Relaxed surfaces of Zr2CN (R-3m)

Miller indices refer to the conventional cell with roughly a = 3.3 Å, c = 32.2 Å. A slab's termination, or an adsorbate's site, needn't be the most stable one. Unless it was free, the lattice is the bulk crystal's, which may come from another functional.

A (01-18) slab (8 C, 8 N and 16 Zr atoms), relaxed in RPBE:
32
Lattice="3.3112 0 0 0 13.2341 0 0 0 22.0844" pbc="T T F"
C 0 3.351 7.525
C 0 13.173 7.475
Zr 1.656 1.631 7.593
N 0 6.658 7.594
N 0 9.803 7.55
Zr 1.656 11.569 7.617
Zr 1.656 4.934 7.668
Zr 1.656 8.246 7.705
C 1.656 1.657 9.823
N 1.656 4.962 9.799
N 1.656 8.234 9.814
C 1.656 11.527 9.82
Zr 0 3.266 9.884
Zr 0 9.935 9.927
Zr 0 13.207 9.882
Zr 0 6.578 9.95
Zr 1.656 4.956 12.134
Zr 1.656 1.599 12.157
Zr 1.656 8.267 12.2
Zr 1.656 11.56 12.203
C 0 0.007 12.265
N 0 3.3 12.271
N 0 6.571 12.285
C 0 9.876 12.262
Zr 0 3.287 14.379
Zr 0 6.6 14.417
N 1.656 1.731 14.534
N 1.656 4.875 14.49
Zr 0 9.902 14.491
Zr 0 13.198 14.467
C 1.656 8.183 14.56
C 1.656 11.595 14.61

A (01-18) slab with H added as an adsorbate (16 C, 1 H, 16 N and 32 Zr atoms), relaxed in RPBE with the first 32 atoms held:
65
Lattice="6.6225 0 0 0 13.2341 0 0 0 22.0844" pbc="T T F"
C 0 13.173 6.225
C 3.311 13.173 6.225
Zr 1.656 1.631 6.343
Zr 4.967 1.631 6.343
C 0 3.351 6.275
C 3.311 3.351 6.275
N 0 6.658 6.344
N 3.311 6.658 6.344
N 0 9.803 6.3
N 3.311 9.803 6.3
Zr 1.656 4.934 6.418
Zr 4.967 4.934 6.418
Zr 1.656 11.569 6.367
Zr 4.967 11.569 6.367
Zr 1.656 8.246 6.455
Zr 4.967 8.246 6.455
N 1.656 4.962 8.549
N 4.967 4.962 8.549
C 1.656 1.657 8.573
C 4.967 1.657 8.573
Zr 0 3.266 8.634
Zr 3.311 3.266 8.634
N 1.656 8.234 8.564
N 4.967 8.234 8.564
C 1.656 11.527 8.57
C 4.967 11.527 8.57
Zr 0 13.207 8.632
Zr 3.311 13.207 8.632
Zr 0 6.578 8.7
Zr 3.311 6.578 8.7
Zr 0 9.935 8.677
Zr 3.311 9.935 8.677
Zr 1.656 1.605 10.905
Zr 4.967 1.613 10.897
Zr 1.656 4.956 10.879
Zr 4.967 4.954 10.879
Zr 4.967 8.25 10.923
Zr 1.656 8.256 10.939
Zr 4.967 11.56 10.95
C 0.003 0.006 11.025
C 3.308 0.006 11.025
N 0.003 3.303 11.02
N 3.309 3.303 11.02
N 0.002 6.563 11.032
N 3.309 6.563 11.032
C 0.001 9.878 11.017
C 3.31 9.878 11.017
Zr 1.656 11.55 10.958
Zr 0.004 3.304 13.128
Zr 3.307 3.304 13.128
Zr 3.351 0.011 13.207
Zr 6.583 0.011 13.207
N 1.656 4.879 13.248
Zr 0.001 6.588 13.158
Zr 3.31 6.588 13.158
Zr 3.342 9.86 13.22
Zr 6.592 9.86 13.22
N 1.656 1.746 13.284
N 4.967 1.713 13.302
N 4.967 4.882 13.257
C 1.656 8.181 13.314
C 4.967 8.194 13.31
C 1.656 11.621 13.427
C 4.967 11.609 13.354
H 1.655 11.215 14.486

A (01-18) slab with H added as an adsorbate (16 C, 1 H, 16 N and 32 Zr atoms), relaxed in RPBE with the first 32 atoms held:
65
Lattice="6.6225 0 0 0 13.2341 0 0 0 22.0844" pbc="T T F"
C 0 13.173 6.225
C 3.311 13.173 6.225
Zr 1.656 1.631 6.343
Zr 4.967 1.631 6.343
C 0 3.351 6.275
C 3.311 3.351 6.275
N 0 6.658 6.344
N 3.311 6.658 6.344
N 0 9.803 6.3
N 3.311 9.803 6.3
Zr 1.656 4.934 6.418
Zr 4.967 4.934 6.418
Zr 1.656 11.569 6.367
Zr 4.967 11.569 6.367
Zr 1.656 8.246 6.455
Zr 4.967 8.246 6.455
N 1.656 4.962 8.549
N 4.967 4.962 8.549
C 1.656 1.657 8.573
C 4.967 1.657 8.573
Zr 0 3.266 8.634
Zr 3.311 3.266 8.634
N 1.656 8.234 8.564
N 4.967 8.234 8.564
C 1.656 11.527 8.57
C 4.967 11.527 8.57
Zr 0 13.207 8.632
Zr 3.311 13.207 8.632
Zr 0 6.578 8.7
Zr 3.311 6.578 8.7
Zr 0 9.935 8.677
Zr 3.311 9.935 8.677
Zr 1.636 1.62 10.923
Zr 4.986 1.62 10.923
Zr 1.632 4.923 10.903
Zr 4.991 4.923 10.903
Zr 1.654 8.262 10.948
Zr 4.968 8.262 10.948
C 0 0.009 11.02
C 3.311 0.011 11.013
N 0 3.314 10.989
N 3.311 3.304 11.041
N 0 6.559 11.05
N 3.311 6.556 11.044
C 0 9.874 11.013
C 3.311 9.872 11.01
Zr 1.655 11.563 10.954
Zr 4.967 11.563 10.954
Zr 3.311 3.287 13.156
N 1.669 4.882 13.206
N 4.953 4.882 13.206
Zr 0 6.589 13.184
Zr 3.311 6.596 13.168
Zr 0 9.896 13.241
Zr 3.311 9.899 13.241
Zr 0 13.192 13.231
Zr 3.311 13.201 13.213
N 1.664 1.72 13.277
N 4.958 1.72 13.277
C 1.655 8.179 13.309
C 4.967 8.179 13.309
Zr 0 3.271 13.392
C 1.655 11.592 13.359
C 4.967 11.592 13.359
H 0 3.439 15.322

A (01-18) slab with OH added as an adsorbate (16 C, 1 H, 16 N, 1 O and 32 Zr atoms), relaxed in RPBE with the first 32 atoms held:
66
Lattice="6.6225 0 0 0 13.2341 0 0 0 22.0844" pbc="T T F"
C 0 13.173 6.225
C 3.311 13.173 6.225
Zr 1.656 1.631 6.343
Zr 4.967 1.631 6.343
C 0 3.351 6.275
C 3.311 3.351 6.275
N 0 6.658 6.344
N 3.311 6.658 6.344
N 0 9.803 6.3
N 3.311 9.803 6.3
Zr 1.656 4.934 6.418
Zr 4.967 4.934 6.418
Zr 1.656 11.569 6.367
Zr 4.967 11.569 6.367
Zr 1.656 8.246 6.455
Zr 4.967 8.246 6.455
N 1.656 4.962 8.549
N 4.967 4.962 8.549
C 1.656 1.657 8.573
C 4.967 1.657 8.573
Zr 0 3.266 8.634
Zr 3.311 3.266 8.634
N 1.656 8.234 8.564
N 4.967 8.234 8.564
C 1.656 11.527 8.57
C 4.967 11.527 8.57
Zr 0 13.207 8.632
Zr 3.311 13.207 8.632
Zr 0 6.578 8.7
Zr 3.311 6.578 8.7
Zr 0 9.935 8.677
Zr 3.311 9.935 8.677
Zr 1.636 1.62 10.924
Zr 4.989 1.623 10.926
Zr 1.628 4.925 10.9
Zr 4.992 4.926 10.902
Zr 1.655 8.263 10.946
Zr 4.967 8.263 10.946
C 0 0.01 11.018
C 3.312 0.012 11.01
N 3.311 3.305 11.032
N 6.621 3.318 11.023
N 0 6.562 11.045
N 3.311 6.557 11.045
C 0 9.874 11.012
C 3.311 9.873 11.01
Zr 1.656 11.562 10.951
Zr 4.967 11.563 10.951
Zr 3.307 3.284 13.137
N 1.667 4.88 13.208
N 4.952 4.884 13.205
Zr -0.001 6.595 13.174
Zr 3.312 6.595 13.167
Zr 0 9.899 13.238
Zr 3.311 9.901 13.239
Zr 0.003 13.192 13.221
Zr 3.313 13.204 13.208
N 1.676 1.714 13.259
N 4.954 1.718 13.272
C 1.655 8.18 13.309
C 4.966 8.18 13.309
C 1.656 11.594 13.36
C 4.968 11.593 13.36
Zr 6.62 3.28 13.484
O 0.026 3.356 15.483
H 6.162 3.106 16.276

A (01-18) slab (16 C, 16 N and 32 Zr atoms), relaxed in RPBE with the first 32 atoms held:
64
Lattice="6.6225 0 0 0 13.2341 0 0 0 22.0844" pbc="T T F"
C 0 13.173 6.225
C 3.311 13.173 6.225
Zr 1.656 1.631 6.343
Zr 4.967 1.631 6.343
C 0 3.351 6.275
C 3.311 3.351 6.275
N 0 6.658 6.344
N 3.311 6.658 6.344
N 0 9.803 6.3
N 3.311 9.803 6.3
Zr 1.656 4.934 6.418
Zr 4.967 4.934 6.418
Zr 1.656 11.569 6.367
Zr 4.967 11.569 6.367
Zr 1.656 8.246 6.455
Zr 4.967 8.246 6.455
N 1.656 4.962 8.549
N 4.967 4.962 8.549
C 1.656 1.657 8.573
C 4.967 1.657 8.573
Zr 0 3.266 8.634
Zr 3.311 3.266 8.634
N 1.656 8.234 8.564
N 4.967 8.234 8.564
C 1.656 11.527 8.57
C 4.967 11.527 8.57
Zr 0 13.207 8.632
Zr 3.311 13.207 8.632
Zr 0 6.578 8.7
Zr 3.311 6.578 8.7
Zr 0 9.935 8.677
Zr 3.311 9.935 8.677
Zr 1.655 1.599 10.906
Zr 4.967 1.599 10.906
Zr 1.656 4.955 10.882
Zr 4.968 4.956 10.881
Zr 1.655 8.266 10.949
Zr 4.967 8.266 10.949
C 0 0.007 11.017
C 3.311 0.007 11.018
N 0 3.301 11.03
N 3.311 3.302 11.03
N 0 6.57 11.042
N 3.312 6.567 11.042
C 0 9.877 11.014
C 3.311 9.876 11.014
Zr 1.655 11.56 10.952
Zr 4.967 11.56 10.952
Zr 3.312 3.288 13.135
Zr 6.622 3.285 13.135
N 1.657 4.873 13.247
N 4.967 4.874 13.247
Zr 0.001 6.6 13.171
Zr 3.313 6.6 13.172
Zr 0 9.901 13.243
Zr 3.311 9.9 13.243
Zr 3.311 13.196 13.221
Zr 6.622 13.196 13.221
N 1.654 1.732 13.293
N 4.968 1.731 13.292
C 1.657 8.181 13.316
C 4.967 8.181 13.316
C 1.655 11.595 13.367
C 4.967 11.595 13.367
